Relaxed structures: amorphous SiO2/HfO2 with an oxide layer of 75% Li and 25% Mg

Each slab has the added oxide between SiO2 below and HfO2 above. Learned potentials melted, quenched and relaxed it. DFT then relaxed only its middle, for up to 12 steps.

A slab (Hf24Li6Mg2O101Si24), relaxed in r2SCAN:
157
Lattice="10.5 0 0 0 10.5 0 0 0 27" pbc="T T F"
O 8.869 8.301 5.142
O 10.175 5.834 5.263
O 0.759 0.532 5.4
O 0.396 3.266 5.445
O 6.502 7.397 5.389
O 6.655 10.052 5.392
O 6.299 2.237 5.529
O 8.28 4 5.544
O 0.887 8.255 5.704
Si 10.03 7.358 5.83
Si 7.415 8.677 5.787
Si 9.808 4.388 5.938
O 5.803 4.938 5.941
Si 6.811 3.659 6.135
Si 0.844 1.93 6.25
Si 6.358 0.833 6.373
Si 0.954 9.727 6.385
Si 6.037 6.415 6.585
O 2.39 1.992 6.813
O 4.859 0.7 7.09
O 2.43 9.941 7.053
O 4.779 7.23 7.227
O 7.738 0.859 7.272
O 10.222 1.77 7.45
O 9.678 7.114 7.393
O 7.6 8.695 7.429
O 10.159 9.803 7.407
Si 3.263 0.778 7.524
O 9.866 4.404 7.553
O 6.827 3.411 7.732
O 7.197 6.24 7.743
Si 9.21 0.554 7.919
Si 8.287 7.394 8.162
O 2.878 5.903 8.294
O 4.265 3.652 8.551
Si 3.914 7.117 8.57
O 1.54 3.703 8.866
Si 5.766 4.145 8.864
Si 10.483 4.179 9.043
O 3.346 0.653 9.132
Si 2.96 4.462 9.088
O 5.324 5.76 9.265
O 3.828 8.508 9.273
O 9.078 0.282 9.503
O 8.37 7.436 9.738
O 9.495 3.173 9.862
O 6.225 3.291 10.141
O 0.111 5.456 10.122
Si 4 9.987 10.087
Li 10.202 7.446 10.189
Li 6.669 6.548 10.342
O 5.458 10.159 10.615
O 3.116 4.822 10.66
O 2.23 7.348 10.977
O 0.352 9.336 10.974
Si 9.545 10.396 11.01
O 2.94 9.876 11.319
Si 9.293 2.81 11.444
O 9.989 1.352 11.669
Si 6.349 3.456 11.731
Si 2.806 5.993 11.73
Li 8.227 7.743 11.662
Si 1.803 8.808 11.683
O 6.448 5.091 11.833
Si 0.03 5.503 11.819
O 8.417 9.669 11.889
O 7.778 2.689 12.045
O 9.788 6.854 12.178
Mg 6.384 9.655 12.213
O 9.899 4.077 12.262
O 6.393 7.595 12.343
O 1.51 5.476 12.566
O 4.11 6.233 12.646
O 5.201 2.827 12.656
Si 5.766 6.2 12.861
Li 10.154 8.708 13.046
O 1.574 8.562 13.209
O 2.244 1.388 13.722
O 5.709 0.201 13.817
Hf 4.319 1.607 14.004
O 10.25 10.358 14.135
Li 8.287 1.415 14.217
Si 0.739 1.169 14.316
O 6.141 5.579 14.281
O 10.126 2.37 14.379
Li 1.594 7.263 14.428
O 7.75 2.892 15.546
O 4.472 3.159 15.477
O 1.415 5.961 15.732
Hf 9.583 3.854 15.754
O 8.018 0.17 15.901
O 4.194 0.645 15.863
O 1.128 0.74 15.931
O 4.406 8.568 15.859
Mg 6.053 9.784 15.863
Hf 6.24 4.513 15.971
O 8.191 5.391 15.954
O 1.129 8.615 15.963
O 1.064 3.457 16.122
O 4.463 5.681 16.174
Hf 9.886 9.848 16.156
Hf 2.779 4.543 16.331
Hf 2.811 9.604 16.418
O 6.588 8.081 17.04
O 9.509 8.103 17.028
Hf 7.799 1.66 17.339
O 9.559 2.829 17.441
Hf 1.017 7.013 17.395
Hf 4.732 7.225 17.387
Hf 4.531 1.842 17.461
O 6.203 2.979 17.51
Hf 8.087 6.759 17.464
Hf 1.055 1.994 17.551
O 2.883 2.996 17.716
O 6.156 0.431 17.841
O 2.843 8.154 17.799
O 9.892 0.386 17.872
O 6.317 5.644 17.855
O 9.911 5.713 17.929
O 2.716 0.456 17.955
O 2.574 5.619 17.974
O 1.017 1.584 19.557
O 4.521 1.579 19.556
O 8.025 1.583 19.561
O 1.021 6.834 19.569
O 4.523 6.829 19.566
O 8.028 6.832 19.565
O 1.024 4.307 19.765
O 4.52 4.303 19.755
O 8.025 4.306 19.76
O 1.025 9.554 19.757
O 4.526 9.552 19.751
O 8.029 9.555 19.754
Hf 2.775 0.169 20.036
Hf 6.277 0.17 20.04
Hf 9.776 0.173 20.043
Hf 6.273 5.42 20.046
Hf 2.773 5.421 20.052
Hf 9.775 5.423 20.053
Hf 1.022 2.832 21.147
Hf 4.521 2.832 21.142
Hf 8.023 2.834 21.147
Hf 4.526 8.086 21.146
Hf 8.027 8.086 21.147
Hf 1.025 8.088 21.152
O 2.771 1.538 21.508
O 6.272 1.539 21.513
O 9.773 1.541 21.517
O 2.775 6.793 21.523
O 6.278 6.79 21.517
O 9.774 6.793 21.527
O 2.774 3.98 21.579
O 6.269 3.98 21.569
O 9.772 3.983 21.579
O 2.778 9.235 21.57
O 6.276 9.232 21.568
O 9.776 9.237 21.575

A slab (Hf24Li6Mg2O101Si24), relaxed in r2SCAN:
157
Lattice="10.5 0 0 0 10.5 0 0 0 27" pbc="T T F"
O 4.819 0.511 5.102
O 2.461 5.691 5.265
O 5.513 8.206 5.254
O 10.147 10.12 5.342
O 2.208 0.648 5.43
O 5.112 5.533 5.442
O 7.657 6.452 5.407
O 1.726 8.403 5.369
O 7.354 10.024 5.37
O 3.628 3.132 5.456
O 10.402 6.494 5.636
Si 5.764 9.775 5.697
Si 3.611 1.467 5.778
Si 6.106 6.777 5.846
Si 1.202 9.896 5.848
Si 3.704 4.766 5.868
Si 1.471 6.856 5.903
Si 8.765 9.824 6.186
Si 8.962 6.721 6.378
O 8.879 8.307 6.782
O 5.441 9.821 7.304
O 8.666 0.412 7.376
O 3.866 1.414 7.379
O 8.414 3.063 7.524
O 3.632 4.993 7.489
O 1.766 6.825 7.512
O 6.324 6.992 7.451
O 1.096 9.805 7.453
O 8.94 5.704 7.657
Si 5.03 0.634 8.196
O 6.371 1.542 8.246
Si 7.987 1.631 8.173
Si 3.048 6.274 8.334
Si 8.961 4.293 8.454
O 4.09 7.516 8.532
O 0.585 1.43 8.651
O 0.04 3.918 8.814
Si 5.649 7.245 8.869
Si 0.717 10.338 8.902
O 9.942 9.379 9.359
Si 0.93 2.74 9.557
O 5.71 5.799 9.586
O 6.295 8.505 9.618
O 4.412 0.848 9.691
O 8.499 1.481 9.724
O 7.909 4.278 9.705
O 2.532 2.882 9.846
O 2.498 5.929 9.849
O 1.692 10.291 10.241
O 5.262 3.341 10.283
Si 6.372 4.532 10.325
Si 3.992 2.25 10.5
Si 9.583 9.024 10.898
O 0.145 2.481 10.979
Si 9.249 1.647 11.126
O 0.046 5.665 11.09
Si 1.563 5.952 11.15
Si 6.58 8.735 11.228
O 8.238 8.327 11.293
O 9.855 0.121 11.574
Li 9.055 4.629 11.619
O 0.454 8.559 11.69
O 6.89 5.07 11.762
Si 1.099 10.091 11.753
O 6.389 10.142 11.837
O 5.711 7.507 11.862
O 3.804 1.923 12.04
O 8.354 2.324 12.237
O 2.18 6.126 12.579
Si 6.132 6.201 12.738
Li 5.435 0.835 12.825
O 1.804 0.171 12.997
O 4.949 5.377 13.38
Li 0.36 5.678 13.401
O 9.726 4.131 13.552
O 7.287 6.742 13.713
Si 8.83 2.731 13.812
Hf 2.873 1.729 14.031
O 2.803 3.687 14.142
Li 8.419 8.296 14.216
Li 3.872 9.279 14.25
O 9.554 1.425 14.387
O 7.553 3.521 14.439
Hf 3.234 5.603 14.398
O 9.789 6.853 14.418
O 4.387 0.604 14.463
Hf 8.408 5.354 14.726
O 4.059 7.534 14.758
O 1.665 1.493 15.702
O 1.616 6.04 15.758
O 9.15 9.175 15.758
O 6.758 5.684 16.043
O 6.731 1.873 16.135
O 6.239 8.993 16.111
O 1.213 9.104 16.053
Hf 10.302 0.498 16.174
Hf 10.463 7.498 16.22
Mg 5.321 0.555 16.349
Mg 5.741 3.651 16.265
O 4.147 5.284 16.288
Hf 5.27 7.238 16.31
O 9.37 5.216 16.498
Li 0.173 3.827 16.644
O 4.159 2.569 16.663
O 9.66 2.343 16.861
O 3.696 0.064 17.354
Hf 2.6 1.913 17.513
Hf 2.55 5.705 17.544
Hf 7.748 9.131 17.512
O 3.744 7.504 17.603
O 9.023 0.163 17.742
Hf 7.873 1.915 17.667
O 9.006 7.458 17.664
Hf 2.442 9.133 17.66
Hf 7.864 5.718 17.759
O 1.667 3.846 17.922
O 1.197 0.314 18.091
O 6.883 3.85 18.064
O 1.205 7.242 18.059
O 6.505 7.258 18.127
O 6.534 0.257 18.172
O 2.487 2.049 19.751
O 7.739 2.049 19.769
O 2.482 5.547 19.75
O 7.735 5.553 19.768
O 2.488 9.062 19.752
O 7.743 9.059 19.769
O 10.457 2.049 19.955
O 5.214 2.051 19.961
O 10.454 5.548 19.952
O 5.209 5.553 19.955
O 5.215 9.054 19.96
O 10.46 9.051 19.957
Hf 1.075 0.301 20.238
Hf 1.071 3.799 20.235
Hf 1.069 7.3 20.233
Hf 6.329 0.302 20.255
Hf 6.325 3.802 20.251
Hf 6.324 7.302 20.252
Hf 3.734 2.05 21.342
Hf 3.733 5.55 21.339
Hf 3.737 9.054 21.34
Hf 8.991 2.047 21.352
Hf 8.989 5.547 21.351
Hf 8.994 9.049 21.352
O 2.443 0.306 21.713
O 7.698 0.301 21.731
O 2.44 3.802 21.708
O 7.693 3.8 21.725
O 2.44 7.303 21.703
O 7.694 7.302 21.725
O 4.883 0.301 21.774
O 10.141 0.298 21.772
O 4.88 3.804 21.769
O 10.136 3.798 21.77
O 4.879 7.301 21.771
O 10.137 7.295 21.767

A slab (Hf24Li6Mg2O101Si24), relaxed in r2SCAN:
157
Lattice="10.5 0 0 0 10.5 0 0 0 28" pbc="T T F"
O 3.666 2.724 5.545
O 3.032 5.545 5.468
O 1.016 7.548 5.503
O 10.329 9.98 5.694
O 8.821 7.913 5.769
O 4.324 0.111 5.929
O 6.169 8.656 5.893
O 1.853 0.997 6.076
O 6.963 6.157 6.133
O 3.54 8.05 6.131
O 9.912 2.078 6.189
Si 3.625 4.202 6.234
Si 2.386 6.914 6.15
Si 10.304 8.427 6.171
Si 3.38 1.358 6.397
Si 7.364 7.682 6.437
Si 0.332 0.782 6.512
Si 4.714 9.126 6.474
O 7.902 3.769 6.622
O 5.187 4.408 6.602
O 10.488 4.592 6.913
Si 6.7 4.818 6.979
Si 9.413 3.357 7.057
O 2.556 3.998 7.458
O 1.871 6.428 7.634
O 10.494 8.426 7.802
Si 1.29 4.928 7.87
O 3.558 1.579 8.004
O 7.48 7.823 8.036
O 0.295 0.471 8.115
O 4.841 9.188 8.076
O 9.469 2.91 8.618
O 6.757 5.049 8.59
Si 10.331 9.633 8.891
O 4.723 3.605 9.218
Si 4.221 2.111 9.404
O 0.904 4.465 9.388
O 8.817 9.624 9.446
Li 3.511 7.363 9.465
Si 7.677 8.445 9.527
Si 5.073 9.946 9.499
O 5.444 1.018 9.554
Si 5.625 4.847 9.744
Si 10.236 3.428 9.94
O 0.93 9.257 9.997
O 4.726 6.133 10.058
O 6.311 9.112 10.112
O 3.589 9.844 10.121
O 8.156 7.311 10.569
O 0.216 2.112 10.804
O 3.348 2.178 10.768
O 9.24 4.327 10.814
Si 2.248 9.361 10.928
O 6.466 4.332 11.022
O 2.754 7.919 11.417
Si 7.915 4.231 11.758
O 1.822 0.111 11.918
Mg 3.947 6.295 11.89
Si 0.878 1.443 12.14
Si 8.303 7.127 12.187
Si 3.355 2.914 12.27
O 3.527 4.483 12.278
O 7.863 2.856 12.524
O 7.975 5.609 12.637
O 9.865 7.402 12.564
O 1.793 2.623 12.796
O 7.294 8.161 12.895
Li 6.135 2.702 13.118
O 4.381 2.124 13.25
O 10.372 0.914 13.339
Li 3.405 8.567 13.312
O 4.781 7.199 13.4
O 1.546 8.533 13.712
Li 0.827 4.233 13.754
Si 5.957 8.239 13.842
O 5.316 9.739 13.797
Si 0.255 7.565 13.902
Mg 8.627 1.97 14.038
O 9.81 3.463 14.477
O 0.81 6.157 14.51
Hf 1.024 10.242 14.667
O 6.69 1.983 14.839
O 2.799 0.403 14.863
Hf 4.766 0.868 14.909
O 9.914 8.463 14.98
Li 4.93 6.154 15.254
O 6.357 7.807 15.34
Si 9.647 3.598 16.049
O 5.554 4.713 16.383
Hf 1.439 6.27 16.439
O 0.398 0.028 16.481
O 8.855 2.215 16.541
O 8.428 4.605 16.518
O 4.812 2.059 16.63
Hf 6.64 3.069 16.578
O 0.689 4.033 16.576
O 3.341 6.1 16.635
O 5.017 10.035 16.597
O 1.496 8.234 16.83
O 8.237 9.928 16.856
Hf 9.812 8.532 17.06
Hf 6.489 8.632 17.187
O 10.264 6.553 17.509
Li 3.446 8.296 17.479
O 8.073 7.501 17.766
O 5.167 7.377 17.971
O 2.623 1.748 18.106
Hf 4.754 5.468 18.09
Hf 4.84 0.734 18.239
Hf 8.587 0.86 18.22
O 6.79 1.848 18.211
Hf 1.415 0.159 18.265
Hf 8.539 5.617 18.311
Hf 1.327 3.292 18.404
O 0.001 1.718 18.526
O 6.671 4.692 18.709
O 3.223 9.808 18.727
O 3.034 4.417 18.756
O 10.086 9.65 18.78
O 6.445 9.904 18.807
O 10.059 4.354 18.871
O 1.362 0.529 20.429
O 4.869 0.531 20.424
O 8.372 0.525 20.433
O 1.358 5.777 20.429
O 4.867 5.776 20.425
O 8.364 5.776 20.429
O 8.363 3.248 20.618
O 1.362 3.252 20.618
O 4.865 3.255 20.618
O 1.367 8.504 20.62
O 4.87 8.506 20.609
O 8.372 8.501 20.62
Hf 3.113 4.372 20.911
Hf 6.616 4.373 20.912
Hf 10.112 4.371 20.911
Hf 3.119 9.624 20.907
Hf 6.623 9.624 20.907
Hf 10.119 9.624 20.918
Hf 1.365 1.788 22.01
Hf 4.867 1.789 22.007
Hf 8.365 1.787 22.013
Hf 1.363 7.038 22.009
Hf 4.866 7.041 22.002
Hf 8.365 7.036 22.011
O 3.121 0.5 22.375
O 6.617 0.5 22.376
O 10.12 0.499 22.39
O 3.114 2.941 22.438
O 6.614 2.942 22.442
O 10.113 2.939 22.438
O 10.114 5.747 22.381
O 3.114 5.752 22.375
O 6.617 5.75 22.381
O 3.12 8.191 22.432
O 6.614 8.192 22.432
O 10.116 8.189 22.445

A slab (Hf24Li6Mg2O101Si24), relaxed in r2SCAN:
157
Lattice="10.5 0 0 0 10.5 0 0 0 28" pbc="T T F"
O 9.397 2.346 5.391
O 0.727 4.237 5.425
O 8.346 4.826 5.398
Si 9.644 3.925 5.793
O 1.41 1.772 5.861
O 10.32 10.194 5.882
O 6.551 6.678 6.005
O 3.377 3.662 6.068
Si 10.37 1.303 6.177
Si 1.814 3.294 6.271
O 2.364 9.515 6.386
Si 7.235 5.285 6.515
O 4.699 8.564 6.61
O 6.019 4.172 6.66
Si 0.819 9.331 6.837
O 4.219 6.012 6.929
Si 5.361 7.169 6.997
Si 4.443 4.417 7.052
O 0.429 7.787 7.165
O 9.6 4.135 7.38
Si 3.451 9.07 7.514
O 9.992 1.498 7.759
O 1.483 3.366 7.869
O 7.773 5.666 8.024
O 0.869 9.965 8.337
O 2.749 7.837 8.352
Si 0.24 4.218 8.498
Si 1.226 7.245 8.514
O 5.928 7.349 8.524
O 4.053 10.207 8.517
O 4.112 3.984 8.577
O 0.948 5.666 8.61
Si 10.428 0.563 9.012
Si 6.935 6.298 9.276
O 6.339 1.371 9.357
O 8.852 10.477 9.364
Si 5.09 0.301 9.614
O 10.228 3.644 9.896
O 0.658 7.736 9.947
Si 4.513 4.547 10.042
O 6.009 5.195 9.994
Si 7.485 0.371 10.124
O 6.234 9.708 10.116
O 0.564 1.052 10.345
O 3.402 5.64 10.503
O 7.722 7.108 10.468
O 4.097 0.789 10.825
Li 5.898 8.178 10.966
Li 2.056 0.323 11.081
O 4.603 3.324 11.06
Si 0.513 7.099 11.431
Si 10.079 4.018 11.455
O 0.094 5.548 11.56
O 7.867 0.683 11.659
Li 9.938 0.446 11.777
O 8.493 3.975 11.799
Si 4.332 2.024 11.943
Si 3.424 6.516 11.906
O 4.526 7.634 11.888
Si 8.202 7.548 12.028
O 9.778 7.995 12.035
O 1.945 7.23 12.168
O 0.399 3.075 12.516
O 7.216 8.701 12.56
O 2.92 2.203 12.703
O 1.081 0.378 12.821
O 5.518 1.642 12.934
O 3.725 5.37 13.029
O 8.065 6.281 12.986
Si 7.845 4.684 13.128
Si 1.401 1.901 13.198
O 6.251 4.474 13.258
Hf 6.777 0.141 13.402
Li 5.471 8.002 13.444
Si 5 5.218 14.016
Li 1.846 9.68 14.031
O 5.113 9.653 14.124
O 8.734 4.167 14.356
O 5.38 6.655 14.642
O 7.978 0.637 14.816
O 1.151 2.155 14.772
Hf 10.486 3.866 15.199
O 1.335 5.244 15.2
O 4.651 4.449 15.383
Si 4.418 9.961 15.59
O 2.775 10.229 15.559
Mg 4.94 2.622 15.963
O 5.173 0.764 16.098
Hf 4.95 6.339 16.648
O 4.757 8.687 16.602
O 10.166 2.454 16.727
O 6.901 2.698 16.736
Hf 8.309 1.11 16.769
O 3.042 2.382 16.807
Hf 1.465 1.036 16.928
O 9.917 4.961 16.853
O 3.039 6.949 16.901
O 10.242 7.571 16.859
Hf 1.213 6.177 16.985
O 6.792 6.958 17.065
O 10.053 10.483 17.162
Mg 8.592 6.375 17.458
O 7.31 10.239 17.682
O 4.899 4.631 17.922
Li 5.496 0.71 17.968
O 1.795 9.916 18.112
O 1.523 4.651 18.301
Hf 3.204 3.437 18.445
Hf 10.018 3.602 18.446
Hf 3.354 8.599 18.391
Hf 6.5 8.574 18.392
Hf 10.364 8.835 18.371
Hf 6.652 3.606 18.472
O 8.279 4.769 18.669
O 1.389 2.103 18.792
O 8.469 2.168 18.8
O 4.967 2.285 18.91
O 4.885 7.205 18.851
O 1.393 7.471 18.876
O 8.505 7.824 18.873
O 4.861 9.783 18.875
O 3.178 3.313 20.516
O 6.678 3.315 20.517
O 10.172 3.317 20.518
O 3.177 8.565 20.528
O 6.678 8.567 20.529
O 10.17 8.569 20.53
O 3.179 0.786 20.713
O 6.68 0.787 20.717
O 10.179 0.789 20.717
O 3.18 6.04 20.72
O 6.681 6.04 20.721
O 10.18 6.042 20.724
Hf 1.429 1.903 20.999
Hf 4.931 1.902 20.999
Hf 8.429 1.905 21.002
Hf 1.429 7.155 21.013
Hf 4.931 7.154 21.013
Hf 8.429 7.158 21.017
Hf 3.18 4.564 22.102
Hf 6.681 4.564 22.104
Hf 10.18 4.566 22.105
Hf 3.179 9.82 22.108
Hf 6.679 9.82 22.111
Hf 10.178 9.822 22.112
O 1.431 0.467 22.53
O 4.928 0.467 22.531
O 8.43 0.469 22.533
O 1.429 3.272 22.47
O 4.929 3.271 22.471
O 8.428 3.272 22.477
O 1.433 5.712 22.536
O 4.93 5.711 22.535
O 8.431 5.713 22.537
O 1.427 8.526 22.483
O 4.928 8.525 22.485
O 8.427 8.526 22.491

A slab (Hf24Li6Mg2O101Si24), relaxed in r2SCAN:
157
Lattice="10.5 0 0 0 10.5 0 0 0 28" pbc="T T F"
O 9.19 0.723 5.505
O 6.332 1.3 5.484
O 3.861 0.31 5.647
O 1.359 10.039 5.731
O 3.289 8.157 5.911
O 3.444 5.372 6.064
Si 7.74 1.018 6.258
Si 4.929 1.329 6.338
Si 2.856 9.693 6.293
Si 10.483 0.13 6.376
O 4.402 2.863 6.418
Si 3.821 6.833 6.69
O 5.456 6.79 6.707
Si 3.469 4.04 7.013
O 7.414 4.981 6.977
O 7.447 10.14 7.04
O 1.947 3.514 7.063
O 8.003 7.577 7.073
O 0.426 1.409 7.246
O 7.867 2.301 7.245
O 9.841 3.925 7.211
O 9.927 9.384 7.249
Si 6.879 6.454 7.402
Si 0.567 2.962 7.637
Si 8.284 3.799 7.673
Si 8.409 9.022 7.678
O 5.157 0.792 7.871
O 3.045 9.826 7.924
O 3.082 6.84 8.168
O 3.98 4.497 8.518
O 5.314 8.679 8.691
Si 4.472 10.071 8.697
O 6.716 6.516 9.021
O 0.556 2.949 9.255
O 8.104 3.951 9.265
O 8.279 9.181 9.27
Si 3.467 5.8 9.355
Si 5.744 7.546 9.791
O 3.837 0 10.153
O 4.531 6.618 10.307
O 7.28 1.699 10.417
O 2.382 5.261 10.39
Si 8.036 3.123 10.682
O 1.334 1.01 10.755
Si 0.601 2.45 10.77
Si 8.12 8.737 10.824
Li 8.618 5.591 11.029
O 6.559 8.206 11.013
Si 2.702 0.296 11.329
O 9.55 2.677 11.255
O 9.095 7.555 11.273
O 4.183 3.576 11.609
O 7.355 4.198 11.64
Si 2.773 4.347 11.706
O 8.296 10.065 11.73
Si 7.193 0.763 11.765
O 1.421 3.41 11.828
O 5.707 0.229 12.026
O 2.244 9.385 11.979
Li 5.674 4.927 12.263
O 9.913 5.49 12.426
O 3.279 1.193 12.528
Si 9.628 7.007 12.817
Hf 5.013 2.041 12.905
O 7.385 1.779 12.995
O 2.873 5.338 12.967
Li 5.008 8.821 13.006
O 0.52 7.779 13.095
Mg 10.381 3.865 13.395
O 5.359 6.543 13.441
Si 1.827 8.639 13.359
Li 7.461 3.614 13.455
O 3.16 7.77 13.696
Li 8.851 0.815 13.916
Si 3.82 6.299 13.876
O 8.487 7.388 13.859
O 10.447 1.613 13.987
O 5.49 3.764 13.991
O 8.784 4.157 14.588
O 5.328 1.243 14.696
Mg 6.843 7.007 14.702
O 1.599 9.519 14.692
O 1.176 3.634 14.926
O 5.458 9.175 14.91
Si 6.247 0.083 15.262
Si 0.624 2.181 15.301
O 7.856 10.342 15.287
O 3.768 5.654 15.374
Hf 5.137 4.185 15.884
Li 2.217 4.545 16.012
O 6.793 5.49 16.119
O 1.523 1.22 16.334
O 9.851 2.492 16.431
Hf 8.405 4.01 16.404
O 3.56 3.175 16.546
O 10.28 7.916 16.517
O 6.728 2.905 16.566
O 3.137 7.885 16.605
Hf 1.59 9.383 16.627
O 6.841 8.007 16.664
O 5.902 0.204 16.925
Hf 4.791 8.968 16.895
Hf 8.658 9.187 16.943
O 10.469 10.12 17.549
O 3.311 10.299 17.451
O 1.525 5.524 17.671
Hf 3.099 1.81 17.849
O 8.733 5.509 17.795
O 4.949 5.473 17.901
Hf 6.794 6.499 17.998
O 8.265 0.273 18.117
Hf 10.124 1.483 18.147
Hf 6.761 1.645 18.146
Hf 3.194 6.507 18.116
Hf 10.41 6.686 18.09
O 4.936 2.364 18.65
O 1.388 2.494 18.636
O 8.474 2.763 18.594
O 5.026 7.935 18.585
O 8.519 7.934 18.591
O 1.523 7.971 18.613
O 3.219 1.459 20.241
O 6.722 1.459 20.24
O 10.223 1.459 20.239
O 3.22 6.709 20.245
O 6.719 6.711 20.244
O 10.223 6.71 20.244
O 3.221 3.981 20.437
O 6.721 3.981 20.435
O 10.22 3.981 20.432
O 3.224 9.233 20.434
O 6.72 9.231 20.438
O 10.22 9.23 20.435
Hf 1.47 2.863 20.725
Hf 4.97 2.864 20.725
Hf 8.47 2.863 20.725
Hf 1.471 8.113 20.728
Hf 4.969 8.112 20.731
Hf 8.47 8.113 20.729
Hf 3.222 0.198 21.822
Hf 6.721 0.196 21.823
Hf 10.221 0.198 21.821
Hf 3.22 5.447 21.826
Hf 6.721 5.447 21.824
Hf 10.221 5.446 21.823
O 1.469 1.487 22.197
O 4.971 1.481 22.192
O 8.47 1.483 22.194
O 1.47 6.737 22.2
O 4.968 6.732 22.2
O 8.471 6.734 22.198
O 1.468 4.295 22.252
O 4.972 4.292 22.254
O 8.471 4.293 22.252
O 1.472 9.547 22.251
O 4.97 9.541 22.259
O 8.471 9.543 22.255

A slab (Hf24Li6Mg2O101Si24), relaxed in r2SCAN:
157
Lattice="10.5 0 0 0 10.5 0 0 0 27" pbc="T T F"
O 3.067 4.83 5.005
O 5.625 4.54 5.125
O 4.667 7.1 5.073
O 2.52 8.545 5.2
O 5.421 1.825 5.386
O 1.335 2.779 5.415
Si 4.436 5.567 5.519
O 0.04 7.7 5.535
O 4.965 9.688 5.518
O 0.708 10.421 5.457
O 9.241 5.176 5.645
Si 4.02 8.399 5.809
O 3.071 0.876 5.906
O 7.597 3.036 5.884
Si 1.106 8.886 5.917
Si 1.522 1.25 6.02
Si 5.995 3.208 5.99
Si 2.011 4.146 6.047
Si 4.64 0.647 6.151
Si 10.241 6.297 6.313
O 1.077 5.396 6.501
Si 8.636 4.002 6.615
O 4.352 5.691 7.14
O 9.753 3.099 7.356
O 2.792 3.655 7.4
O 3.855 8.33 7.439
O 5.402 3.393 7.514
O 1.316 8.785 7.544
O 1.115 1.322 7.565
O 5.012 0.699 7.735
O 9.558 6.74 7.732
O 7.817 4.798 7.771
Si 4.153 4.334 7.999
Si 10.461 2.067 8.373
Si 2.661 8.774 8.461
Si 8.626 5.834 8.701
O 9.581 0.857 9.047
O 2.847 10.281 9.026
Si 4.379 0.358 9.21
O 0.575 2.967 9.535
O 4.255 4.571 9.534
O 7.54 6.696 9.601
O 2.783 7.679 9.618
Li 5.488 3.306 9.84
O 9.498 5.177 9.9
O 4.213 1.781 10.094
O 5.067 9.824 10.183
Si 9.459 0.333 10.58
O 0.855 6.547 10.781
O 7.899 10.449 10.785
Si 2.296 7.179 11.041
Si 0.489 2.777 11.116
O 10.384 9.571 11.115
Si 7.384 6.664 11.201
Si 10.207 5.563 11.423
O 9.949 1.589 11.482
Si 3.606 2.323 11.53
O 2.031 2.651 11.536
O 6.139 5.731 11.702
O 4.529 3.626 11.846
O 3.369 6.194 11.77
O 7.167 8.11 11.835
O 10.379 4.013 11.907
Mg 4.097 9.873 11.859
O 2.248 8.611 11.957
O 8.77 6.237 12.05
Si 7.276 9.688 12.078
Si 4.635 5.22 12.158
Si 0.84 9.428 12.45
O 3.692 1.166 12.668
O 5.822 10.056 12.711
O 1.22 0.348 13.038
O 0.527 5.965 13.104
O 8.165 10.209 13.345
O 0.212 8.62 13.71
O 4.662 5.344 13.79
Mg 9.539 7.038 13.871
O 5.853 2.492 14.094
O 2.75 3.479 14.079
Li 6.589 5.869 14.195
Hf 6.526 0.711 14.297
Hf 2.245 1.481 14.359
Hf 1.864 5.263 14.389
Li 9.541 0.213 14.633
O 7.857 7.053 15.002
Li 9.584 3.284 15.216
Hf 4.78 3.717 15.172
O 0.469 1.915 15.281
O 2.477 6.946 15.322
O 2.668 10.114 15.263
O 0.323 4.748 15.467
O 6.497 4.753 15.606
Li 6.057 8.341 15.617
O 7.918 0.979 15.686
Hf 1.183 8.687 15.742
O 5.616 10.199 15.695
O 3.561 1.969 15.991
O 10.115 7.352 16.115
O 10.479 10.11 16.314
O 3.331 4.688 16.434
Si 8.534 7.321 16.463
O 4.749 8.266 17.018
O 7.661 8.581 17.042
Hf 3.74 10.044 17.055
Hf 0.11 1.381 17.211
O 8.899 3.582 17.155
Hf 3.409 6.69 17.204
Hf 7.127 0.038 17.294
O 5.33 3.228 17.35
Hf 0.009 4.879 17.404
O 2.304 8.561 17.375
Hf 6.927 4.39 17.457
O 1.205 3.267 17.626
Hf 3.216 2.956 17.706
O 8.491 6.135 17.657
O 2.053 0.931 17.911
O 5.271 0.593 18.014
O 8.783 0.872 18.043
O 1.644 6.019 18.011
O 5.362 5.962 17.984
Li 6.257 7.66 18.031
O 3.494 4.647 19.6
O 6.994 4.648 19.598
O 10.497 4.649 19.599
O 3.494 9.897 19.598
O 6.996 9.898 19.595
O 10.496 9.899 19.597
O 3.497 1.925 19.792
O 6.995 1.924 19.791
O 10.497 1.926 19.791
O 3.496 7.173 19.795
O 6.997 7.174 19.791
O 10.497 7.175 19.792
Hf 1.746 0.812 20.082
Hf 5.245 0.811 20.081
Hf 8.746 0.812 20.08
Hf 1.745 6.061 20.084
Hf 5.246 6.061 20.083
Hf 8.747 6.061 20.082
Hf 3.496 3.396 21.183
Hf 6.996 3.396 21.182
Hf 10.497 3.397 21.181
Hf 3.497 8.647 21.182
Hf 6.997 8.647 21.179
Hf 10.496 8.648 21.182
O 1.747 2.249 21.606
O 8.745 2.249 21.605
O 5.246 2.251 21.606
O 1.743 4.692 21.558
O 5.246 4.693 21.557
O 8.746 4.69 21.555
O 1.746 7.5 21.607
O 5.248 7.502 21.605
O 8.746 7.5 21.607
O 1.744 9.942 21.555
O 5.247 9.942 21.554
O 8.744 9.941 21.552
